Relaxed surfaces of BaSr3Se2Te2 (R-3m)

Miller indices refer to the conventional cell with roughly a = 9.3 Å, c = 22.8 Å. A slab's termination, or an adsorbate's site, needn't be the most stable one. Unless it was free, the lattice is the bulk crystal's, which may come from another functional.

A (01-12) slab (4 Ba, 8 Se, 12 Sr and 8 Te atoms), relaxed in r2SCAN with the first 16 atoms held:
32
Lattice="9.3135 0 0 0 9.3357 0 0 0 25.8261" pbc="T T F"
Sr 2.325 2.268 11.213
Sr 6.989 2.268 11.213
Se 0 0.022 11.273
Se 4.657 0.022 11.273
Te 0 4.69 11.273
Te 4.657 4.69 11.273
Sr 2.325 7.112 11.333
Sr 6.989 7.112 11.333
Sr 0 9.284 14.505
Ba 4.657 9.261 14.493
Te 2.328 2.367 14.57
Te 6.985 2.367 14.57
Ba 0 4.809 14.646
Sr 4.657 4.786 14.635
Se 2.328 7.035 14.57
Se 6.985 7.035 14.57
Ba 0 4.554 7.872
Te 2.323 7.021 7.917
Te 6.991 7.021 7.917
Ba 4.657 0.124 8.011
Se 2.322 2.33 8.094
Se 6.991 2.33 8.094
Sr 4.657 4.588 8.089
Sr 0 0.095 8.212
Se 4.657 4.732 17.734
Sr 2.332 6.951 17.706
Sr 6.981 6.951 17.706
Sr 2.33 2.48 17.815
Sr 6.984 2.48 17.815
Te 0 0.027 17.88
Se 0 4.724 17.913
Te 4.657 0.033 18.068

A (10-14) slab (6 Ba, 12 Se, 18 Sr and 12 Te atoms), relaxed in r2SCAN:
48
Lattice="9.3135 0 0 0 13.1869 0 0 0 29.8035" pbc="T T F"
Te 9.116 9.057 7.382
Se 9.121 4.314 7.603
Sr 1.618 6.568 8.212
Sr 7.308 6.565 8.213
Se 4.463 6.578 9.8
Ba 4.463 3.207 10.044
Ba 4.465 9.915 10.197
Sr 9.121 3.16 10.314
Te 4.464 13.154 10.263
Te 9.121 13.127 10.389
Sr 9.121 9.921 10.46
Se 9.121 6.67 10.693
Te 2.227 3.337 12.532
Te 6.701 3.337 12.531
Se 2.243 9.833 12.51
Se 6.684 9.833 12.51
Sr 2.155 6.663 12.552
Sr 6.773 6.663 12.552
Sr 2.158 13.115 12.606
Sr 6.77 13.116 12.605
Sr 4.464 9.993 14.786
Ba 9.121 9.98 14.791
Te 4.464 6.578 14.902
Te 9.121 6.578 14.902
Se 4.465 13.171 14.902
Se 9.121 13.171 14.902
Sr 4.464 3.163 15.018
Ba 9.121 3.175 15.012
Sr 2.158 0.04 17.198
Sr 6.77 0.039 17.198
Se 2.243 3.323 17.293
Se 6.684 3.323 17.294
Sr 2.155 6.492 17.252
Sr 6.773 6.493 17.251
Te 2.227 9.819 17.272
Te 6.701 9.819 17.273
Se 9.121 6.485 19.111
Sr 9.121 3.234 19.343
Te 9.121 0.029 19.414
Te 4.464 0.001 19.541
Sr 9.121 9.995 19.489
Ba 4.465 3.241 19.606
Ba 4.463 9.949 19.759
Se 4.463 6.577 20.004
Sr 1.618 6.588 21.592
Sr 7.308 6.59 21.591
Se 9.121 8.841 22.201
Te 9.116 4.098 22.422

A (11-26) slab (8 Ba, 16 Se, 24 Sr and 16 Te atoms), relaxed in r2SCAN with the first 32 atoms held:
64
Lattice="13.1869 0 0 -6.5777 14.7294 0 0 0 29.249" pbc="T T F"
Sr -0.036 4.403 12.325
Sr -3.331 11.765 12.33
Te 3.32 4.427 12.41
Se 9.914 4.427 12.41
Te 0.031 11.792 12.41
Se 6.625 11.792 12.41
Sr 6.677 4.452 12.495
Sr 3.393 11.819 12.49
Ba 9.845 7.341 13.783
Sr 6.573 14.708 13.803
Te 3.32 0.011 13.885
Se 9.914 0.011 13.885
Te 0.031 7.375 13.885
Se 6.625 7.375 13.885
Sr 6.677 0.042 13.968
Ba 3.405 7.409 13.988
Sr 9.856 2.932 15.281
Sr 6.573 10.299 15.276
Te 0.031 2.959 15.361
Sr 3.393 2.985 15.441
Se 6.625 2.959 15.361
Te -3.257 10.323 15.361
Sr 0.099 10.348 15.446
Se 3.336 10.323 15.361
Ba 3.267 13.237 16.734
Se 3.336 5.906 16.837
Sr 6.573 5.875 16.754
Te 9.93 5.906 16.837
Se 0.047 13.271 16.837
Te 6.641 13.271 16.837
Sr 0.099 5.938 16.919
Ba -3.173 13.305 16.939
Te 9.932 3.261 7.875
Se 3.262 3.32 8.083
Sr 6.5 3.276 8.216
Sr 0.086 3.331 8.335
Sr 3.23 5.995 9.549
Te 6.628 6.14 9.527
Se -0.007 6.031 9.64
Sr 9.98 6.019 9.676
Ba 3.215 1.539 10.726
Te 3.332 9.05 10.78
Te 6.611 1.505 10.9
Ba 9.991 1.604 10.879
Se 0.008 1.656 10.916
Se -3.283 8.954 10.919
Sr -0.055 8.837 10.998
Sr 6.691 8.951 11.167
Sr 6.565 1.476 18.059
Sr 0.113 1.57 18.223
Se 3.351 1.563 18.207
Sr 3.265 8.654 18.183
Se 0.068 8.761 18.199
Te 6.622 8.88 18.236
Te 9.919 1.465 18.345
Sr -3.165 8.714 18.306
Se 0.058 4.46 19.685
Te 6.639 4.323 19.822
Ba 3.264 4.412 19.768
Ba 10.034 4.447 19.942
Sr -0.022 7.318 20.825
Sr 6.75 7.326 20.971
Se -3.197 7.462 21.063
Te 3.316 7.535 21.261

A (12-32) slab (8 Ba, 16 Se, 24 Sr and 16 Te atoms), relaxed in r2SCAN with the first 32 atoms held:
64
Lattice="13.1869 0 0 6.5463 14.7574 0 0 0 26.176" pbc="T T F"
Sr 6.614 10.256 10.846
Sr 9.94 2.88 10.851
Sr 3.216 3.04 10.904
Te 6.578 2.96 10.877
Se 13.171 2.96 10.877
Se 9.851 10.339 10.877
Te 16.444 10.339 10.877
Sr 13.088 10.421 10.909
Ba 3.342 7.287 12.316
Sr 13.192 14.683 12.326
Te 3.289 0.011 12.35
Se 9.882 0.011 12.35
Sr 13.119 0.095 12.374
Se 6.562 7.389 12.35
Te 13.155 7.389 12.35
Ba 9.782 7.492 12.384
Se 3.273 4.44 13.823
Te 9.867 4.44 13.823
Sr 13.223 4.357 13.792
Sr 9.908 11.738 13.796
Te 6.546 11.819 13.823
Se 13.14 11.819 13.823
Sr 16.371 11.899 13.85
Sr 6.51 4.522 13.855
Ba 9.951 1.388 15.262
Te 6.578 1.49 15.296
Se 13.171 1.49 15.296
Ba 3.204 1.593 15.33
Sr 6.614 8.784 15.272
Se 9.851 8.869 15.296
Te 16.444 8.869 15.296
Sr 13.088 8.954 15.32
Te 3.294 1.601 7.842
Te 13.163 8.834 7.926
Se 9.884 1.482 8.09
Sr 6.694 1.276 8.174
Sr 13.076 1.435 8.23
Sr 16.565 8.535 8.19
Se 6.563 8.692 8.182
Sr 9.752 8.711 8.251
Te 9.873 5.769 9.293
Ba 9.94 13.309 9.313
Se 3.276 5.845 9.445
Te 6.552 13.255 9.401
Ba 16.356 13.409 9.414
Sr 13.245 5.952 9.482
Sr 6.508 6.034 9.584
Se 13.144 13.35 9.561
Sr 3.335 5.811 16.561
Se 6.556 5.936 16.57
Sr 13.198 13.13 16.561
Se 16.425 13.21 16.628
Sr 9.77 5.899 16.651
Te 13.151 6.011 16.731
Sr 6.458 13.198 16.683
Te 9.831 13.289 16.79
Sr 13.264 3.139 17.951
Sr 6.462 3.319 17.993
Se 13.14 10.504 18.007
Se 3.278 3.265 18.129
Ba 9.959 10.337 18.18
Ba 16.318 10.547 18.235
Te 6.54 10.359 18.294
Te 9.853 3.147 18.374
